Relaxed structures: Rb5RhSeO2

One point defect at a time was put into Rb5RhSeO2: Se vacancy; Rb vacancy (13-fold site). The perfect cell has 36 atoms. Its lattice was held, and the atoms relaxed.

A neutral Se vacancy in Rb5RhSeO2 (P4/mmm), 36-atom cell, spin-polarized, relaxed in r2SCAN (VASP):
{"group": "I4/mmm", "cell": {"a": 11.209, "c": 18.557}, "sites": [["O", "16m", 0.2492, 0.2492, 0.1486], ["Rb", "8h", 0.2404, 0.2404, 0], ["Rb", "16n", 0, 0.2483, 0.1336], ["Rb", "16n", 0, 0.2589, 0.3656], ["Rh", "8f", 0.25, 0.25, 0.25], ["Se", "2a", 0, 0, 0], ["Se", "4c", 0, 0.5, 0]]}

A neutral Se vacancy in Rb5RhSeO2 (P4/mmm), 36-atom cell, spin-polarized, relaxed in PBEsol (Quantum ESPRESSO):
{"group": "I4/mmm", "cell": {"a": 11.114, "c": 18.347}, "sites": [["O", "16m", 0.2498, 0.2498, 0.3524], ["Rb", "8h", 0.2363, 0.2363, 0.5], ["Rb", "16n", 0, 0.2479, 0.3642], ["Rb", "16n", 0, 0.2609, 0.1351], ["Rh", "8f", 0.25, 0.25, 0.25], ["Se", "2b", 0, 0, 0.5], ["Se", "4c", 0, 0.5, 0]]}

A neutral Rb vacancy (13-fold site) in Rb5RhSeO2 (P4/mmm), 36-atom cell, spin-polarized, relaxed in r2SCAN (VASP):
{"group": "Imm2", "cell": {"a": 11.209, "b": 11.209, "c": 18.557}, "sites": [["O", "4c", 0.2366, 0.5, 0.8992], ["O", "4c", 0.2466, 0.5, 0.402], ["O", "4c", 0.2489, 0.5, 0.6042], ["O", "4c", 0.2494, 0.5, 0.0977], ["Rb", "2a", 0, 0, 0.1042], ["Rb", "2a", 0, 0, 0.6069], ["Rb", "2a", 0, 0, 0.884], ["Rb", "2b", 0, 0.5, 0.1194], ["Rb", "2b", 0, 0.5, 0.3765], ["Rb", "2b", 0, 0.5, 0.6351], ["Rb", "2b", 0, 0.5, 0.8634], ["Rb", "4c", 0.1879, 0, 0.2583], ["Rb", "4c", 0.2371, 0, 0.7503], ["Rb", "8e", 0.2363, 0.248, 0.3827], ["Rb", "8e", 0.2461, 0.2512, 0.6217], ["Rh", "4c", 0.2431, 0.5, 0.9981], ["Rh", "4c", 0.2449, 0.5, 0.503], ["Se", "4d", 0, 0.234, 0.7495], ["Se", "4d", 0, 0.2573, 0.2428]]}

A neutral Rb vacancy (13-fold site) in Rb5RhSeO2 (P4/mmm), 36-atom cell, spin-polarized, relaxed in PBEsol (Quantum ESPRESSO):
{"group": "Imm2", "cell": {"a": 11.114, "b": 11.114, "c": 18.347}, "sites": [["O", "4c", 0.2373, 0, 0.8982], ["O", "4c", 0.2465, 0, 0.402], ["O", "4c", 0.2486, 0, 0.6051], ["O", "4c", 0.25, 0, 0.0985], ["Rb", "2a", 0, 0, 0.1181], ["Rb", "2a", 0, 0, 0.3767], ["Rb", "2a", 0, 0, 0.636], ["Rb", "2a", 0, 0, 0.8631], ["Rb", "2b", 0, 0.5, 0.1013], ["Rb", "2b", 0, 0.5, 0.6047], ["Rb", "2b", 0, 0.5, 0.8843], ["Rb", "4c", 0.1821, 0.5, 0.2589], ["Rb", "4c", 0.2354, 0.5, 0.75], ["Rb", "8e", 0.2373, 0.2524, 0.3834], ["Rb", "8e", 0.2462, 0.2492, 0.6219], ["Rh", "4c", 0.2427, 0, 0.9981], ["Rh", "4c", 0.2449, 0, 0.5034], ["Se", "4d", 0, 0.2423, 0.2426], ["Se", "4d", 0, 0.268, 0.7495]]}
